Relaxed structures from a DFT study of CHCHCHCHC adsorbed on Ni/Si-terminated NiSi(010) (axes b < a < c)

They can include metastable forms and reference structures, such as a clean host or a free molecule. Learned potentials proposed many of the starting structures, and made any amorphous part.

A slab (C5H4Ni40Si40), relaxed in rev-vdW-DF2 with the first 32 atoms held:
89
Lattice="11.2008 0 0 -5.6004 10.3126 0 0 0 22.5" pbc="T T F"
Ni 1.742 0.04 6
Ni 7.342 0.04 6
Si -0.473 0.931 6
Si 5.128 0.931 6
Ni 1.058 2.618 6
Ni 6.659 2.618 6
Si 3.273 3.509 6
Si 8.873 3.509 6
Ni 1.742 5.196 6
Ni 7.343 5.196 6
Si -0.473 6.087 6
Si 5.128 6.087 6
Ni 1.058 7.774 6
Ni 6.659 7.774 6
Si -2.328 8.666 6
Si 3.273 8.666 6
Si 2.328 1.647 7.682
Si 7.928 1.647 7.682
Ni -1.058 2.538 7.682
Ni 4.542 2.538 7.682
Si 0.473 4.225 7.682
Si 6.073 4.225 7.682
Ni -1.742 5.117 7.682
Ni 3.858 5.117 7.682
Si -3.273 6.803 7.682
Si 2.328 6.803 7.682
Ni -1.058 7.695 7.682
Ni 4.542 7.695 7.682
Si 0.473 9.382 7.682
Si 6.073 9.382 7.682
Ni -1.742 10.273 7.682
Ni 3.858 10.273 7.682
Si 8.842 3.535 9.321
Ni 1.768 5.206 9.332
Si -0.434 6.083 9.313
Si 5.133 6.119 9.347
Ni 1.068 7.795 9.35
Si -2.344 8.677 9.345
Ni 1.741 0.045 9.354
Ni 7.337 0.049 9.38
Si -0.451 0.912 9.354
Si 5.111 0.934 9.37
Ni 1.069 2.617 9.356
Ni 6.641 2.622 9.379
Si 3.276 3.496 9.364
Ni 7.337 5.222 9.352
Ni 6.656 7.808 9.377
Si 3.283 8.671 9.367
Ni -1.053 2.578 10.941
Ni -1.069 7.662 10.943
Si 7.986 1.674 11.026
Si 0.487 4.247 10.983
Si 6.038 4.226 11.023
Ni -1.71 5.141 10.998
Ni 3.866 5.141 10.995
Si -3.233 6.84 11.021
Si 2.292 6.806 11.05
Si 0.446 9.366 11.026
Ni -1.761 10.24 11.008
Ni 3.88 10.264 11.033
Si 2.287 1.596 11.08
Ni 4.505 2.524 11.089
Ni 4.538 7.712 11.093
Si -5.102 9.401 11.118
Ni 7.365 0.084 12.511
Ni 7.326 5.238 12.527
Si -0.487 1.027 12.641
Ni 1.024 2.714 12.564
Ni 6.71 2.682 12.57
Ni 1.762 5.226 12.571
Ni 0.863 7.76 12.634
Si 5.258 0.928 12.672
Si 3.202 3.518 12.661
Si 8.865 3.526 12.671
Si 5.164 6.053 12.691
Ni 6.697 7.764 12.672
Si 3.069 8.586 12.659
Ni 1.61 0.128 12.798
Si -0.384 5.829 12.78
Si -1.483 8.377 13.061
C -1.661 10.187 13.472
C -2.935 7.605 13.986
H -2.873 6.569 14.348
C 2.927 0.352 14.363
C -3.869 8.447 14.658
H 2.996 1.369 14.764
C -3.758 9.866 14.82
H 6.563 7.969 15.278
H 1.129 0.023 15.501

A slab (C5H4Ni40Si40), relaxed in rev-vdW-DF2 with the first 32 atoms held:
89
Lattice="11.2008 0 0 -5.6004 10.3126 0 0 0 22.5" pbc="T T F"
Ni 1.742 0.04 6
Ni 7.342 0.04 6
Si -0.473 0.931 6
Si 5.128 0.931 6
Ni 1.058 2.618 6
Ni 6.659 2.618 6
Si 3.273 3.509 6
Si 8.873 3.509 6
Ni 1.742 5.196 6
Ni 7.343 5.196 6
Si -0.473 6.087 6
Si 5.128 6.087 6
Ni 1.058 7.774 6
Ni 6.659 7.774 6
Si -2.328 8.666 6
Si 3.273 8.666 6
Si 2.328 1.647 7.682
Si 7.928 1.647 7.682
Ni -1.058 2.538 7.682
Ni 4.542 2.538 7.682
Si 0.473 4.225 7.682
Si 6.073 4.225 7.682
Ni -1.742 5.117 7.682
Ni 3.858 5.117 7.682
Si -3.273 6.803 7.682
Si 2.328 6.803 7.682
Ni -1.058 7.695 7.682
Ni 4.542 7.695 7.682
Si 0.473 9.382 7.682
Si 6.073 9.382 7.682
Ni -1.742 10.273 7.682
Ni 3.858 10.273 7.682
Si -0.441 0.935 9.332
Ni 1.067 2.636 9.34
Si 8.832 3.495 9.307
Ni 7.34 5.202 9.343
Si -0.455 6.111 9.327
Si 5.149 6.086 9.329
Ni 6.668 7.776 9.34
Si 3.253 8.679 9.337
Ni 1.757 0.054 9.382
Ni 7.33 0.052 9.371
Si 5.116 0.943 9.374
Ni 6.652 2.632 9.394
Si 3.265 3.509 9.354
Ni 1.746 5.21 9.371
Ni 1.042 7.794 9.367
Si -2.313 8.668 9.392
Ni -1.061 2.563 10.923
Ni -1.726 5.078 10.908
Si 7.994 1.668 11.034
Si 0.466 4.223 11.027
Ni 3.884 5.124 11.002
Si -3.282 6.759 11.044
Si 2.367 6.822 11.014
Ni 4.535 7.684 10.979
Si 6.05 9.348 10.99
Ni 3.885 10.288 11.003
Ni 3.855 0.001 11.082
Si 2.3 1.699 11.084
Ni 4.524 2.568 11.059
Si 6.066 4.255 11.052
Ni -1.105 7.649 11.12
Si 0.43 9.354 11.052
Ni 1.654 0.088 12.531
Ni 7.385 0.052 12.516
Ni 1.758 5.263 12.526
Si 5.318 0.981 12.609
Ni 6.786 2.716 12.553
Ni 7.305 5.217 12.642
Ni 1.081 7.789 12.563
Ni 6.624 7.808 12.566
Si -2.47 8.695 12.646
Si 10.72 0.851 12.682
Ni 1.014 2.706 12.701
Si 3.179 3.526 12.68
Si -0.397 6.011 12.678
Si 5.156 6.075 12.701
Si 3.232 8.614 12.674
Si 8.973 3.555 12.898
C -0.913 2.381 13.65
C -1.668 5.216 13.921
H -2.459 6.01 13.958
C -0.093 2.758 14.735
H 0.58 2.001 15.156
C -1.147 4.948 15.264
C -0.322 3.908 15.57
H -1.371 5.684 16.044
H 0.155 3.896 16.552

A slab (C5H4Ni40Si40), relaxed in rev-vdW-DF2 with the first 32 atoms held:
89
Lattice="11.2008 0 0 -5.6004 10.3126 0 0 0 22.5" pbc="T T F"
Ni 1.742 0.04 6
Ni 7.342 0.04 6
Si -0.473 0.931 6
Si 5.128 0.931 6
Ni 1.058 2.618 6
Ni 6.659 2.618 6
Si 3.273 3.509 6
Si 8.873 3.509 6
Ni 1.742 5.196 6
Ni 7.343 5.196 6
Si -0.473 6.087 6
Si 5.128 6.087 6
Ni 1.058 7.774 6
Ni 6.659 7.774 6
Si -2.328 8.666 6
Si 3.273 8.666 6
Si 2.328 1.647 7.682
Si 7.928 1.647 7.682
Ni -1.058 2.538 7.682
Ni 4.542 2.538 7.682
Si 0.473 4.225 7.682
Si 6.073 4.225 7.682
Ni -1.742 5.117 7.682
Ni 3.858 5.117 7.682
Si -3.273 6.803 7.682
Si 2.328 6.803 7.682
Ni -1.058 7.695 7.682
Ni 4.542 7.695 7.682
Si 0.473 9.382 7.682
Si 6.073 9.382 7.682
Ni -1.742 10.273 7.682
Ni 3.858 10.273 7.682
Si 5.179 0.889 9.311
Si 3.214 3.543 9.288
Si 8.866 3.551 9.332
Ni 7.362 5.231 9.343
Ni 1.732 0.035 9.388
Ni 7.356 0.037 9.354
Si -0.462 0.908 9.358
Ni 1.055 2.631 9.363
Ni 6.676 2.629 9.368
Ni 1.732 5.228 9.365
Si -0.5 6.095 9.389
Si 5.109 6.124 9.352
Ni 1.056 7.784 9.366
Ni 6.656 7.788 9.365
Si -2.339 8.635 9.358
Si 3.275 8.679 9.367
Ni 4.532 2.541 10.801
Ni -1.042 2.559 10.92
Si 6.02 4.309 10.929
Si 7.963 1.613 11.012
Si 2.41 1.662 11.009
Ni 3.878 5.11 11.043
Ni -1.759 10.242 10.961
Si 0.481 4.232 11.051
Ni -1.702 5.097 11.15
Si -3.253 6.793 11.069
Si 2.325 6.789 11.055
Ni -1.077 7.687 11.09
Ni 4.501 7.705 11.057
Si 0.513 9.376 11.098
Si 6.033 9.379 11.066
Ni 3.878 10.293 11.112
Ni 6.541 2.69 12.366
Ni 1.221 2.693 12.529
Ni 7.312 5.189 12.541
Ni 1.652 0.148 12.562
Si 5.048 0.846 12.577
Ni 1.835 5.166 12.593
Ni 1.065 7.783 12.615
Ni 6.641 7.806 12.58
Si 3.125 8.687 12.648
Si 8.741 3.361 12.659
Si -0.307 6.021 12.728
Si 5.188 6.063 12.691
Si -2.462 8.717 12.679
Ni 7.259 0.178 12.797
Si -0.516 1.206 12.762
Si 3.436 3.436 12.783
C 4.86 2.405 13.602
C 9.376 2.074 13.991
C 6.087 2.573 14.327
C 8.31 1.165 14.529
C 6.922 1.35 14.627
H -1.26 2.561 14.808
H 6.279 3.474 14.921
H 8.694 0.309 15.098
H 6.402 0.593 15.233

A slab (C5H4Ni40Si40), relaxed in rev-vdW-DF2 with the first 32 atoms held:
89
Lattice="11.2008 0 0 -5.6004 10.3126 0 0 0 22.5" pbc="T T F"
Ni 1.742 0.04 6
Ni 7.342 0.04 6
Si -0.473 0.931 6
Si 5.128 0.931 6
Ni 1.058 2.618 6
Ni 6.659 2.618 6
Si 3.273 3.509 6
Si 8.873 3.509 6
Ni 1.742 5.196 6
Ni 7.343 5.196 6
Si -0.473 6.087 6
Si 5.128 6.087 6
Ni 1.058 7.774 6
Ni 6.659 7.774 6
Si -2.328 8.666 6
Si 3.273 8.666 6
Si 2.328 1.647 7.682
Si 7.928 1.647 7.682
Ni -1.058 2.538 7.682
Ni 4.542 2.538 7.682
Si 0.473 4.225 7.682
Si 6.073 4.225 7.682
Ni -1.742 5.117 7.682
Ni 3.858 5.117 7.682
Si -3.273 6.803 7.682
Si 2.328 6.803 7.682
Ni -1.058 7.695 7.682
Ni 4.542 7.695 7.682
Si 0.473 9.382 7.682
Si 6.073 9.382 7.682
Ni -1.742 10.273 7.682
Ni 3.858 10.273 7.682
Si -0.433 0.925 9.323
Ni 6.629 2.62 9.348
Si 8.828 3.529 9.312
Si -0.459 6.131 9.334
Ni 6.648 7.776 9.336
Si 3.266 8.652 9.341
Ni 7.336 0.036 9.38
Ni 1.764 0.055 9.367
Si 5.119 0.916 9.38
Ni 1.067 2.643 9.359
Si 3.28 3.531 9.356
Ni 1.759 5.213 9.366
Ni 7.318 5.206 9.376
Si 5.119 6.054 9.383
Ni 1.064 7.798 9.362
Si -2.333 8.685 9.355
Ni -1.087 2.544 10.912
Si 2.311 1.662 11.044
Si 7.989 1.666 10.972
Ni 4.519 2.525 11.026
Si 0.4 4.275 10.983
Ni -1.751 5.17 10.953
Si -3.287 6.838 11.028
Si 2.363 6.785 11.045
Ni -1.089 7.739 11.037
Ni 4.55 7.658 11.007
Si 6.067 9.355 11.021
Ni 3.889 10.246 10.958
Si 6.101 4.152 11.101
Si 0.448 9.418 11.071
Ni -1.724 10.303 11.115
Ni 3.899 5.078 11.163
Ni 7.473 0.071 12.512
Ni 0.901 2.669 12.459
Ni 1.081 7.808 12.546
Ni 1.724 0.071 12.568
Si -0.444 0.86 12.648
Ni 6.821 2.592 12.647
Si 8.933 3.536 12.631
Ni 1.65 5.244 12.56
Ni 7.408 5.231 12.559
Ni 6.656 7.824 12.608
Si 3.056 3.481 12.719
Si -0.465 6.097 12.668
Si 5.268 6.067 12.697
Si -2.414 8.63 12.719
Si 3.262 8.615 12.668
Si 4.494 1.15 12.988
C 6.212 0.974 13.62
C 3.638 2.335 14.221
H 2.659 2.041 14.628
C 6.659 1.804 14.676
H 7.679 1.67 15.057
C 4.493 2.921 15.26
C 5.829 2.71 15.438
H 3.992 3.586 15.972
H 6.328 3.255 16.243
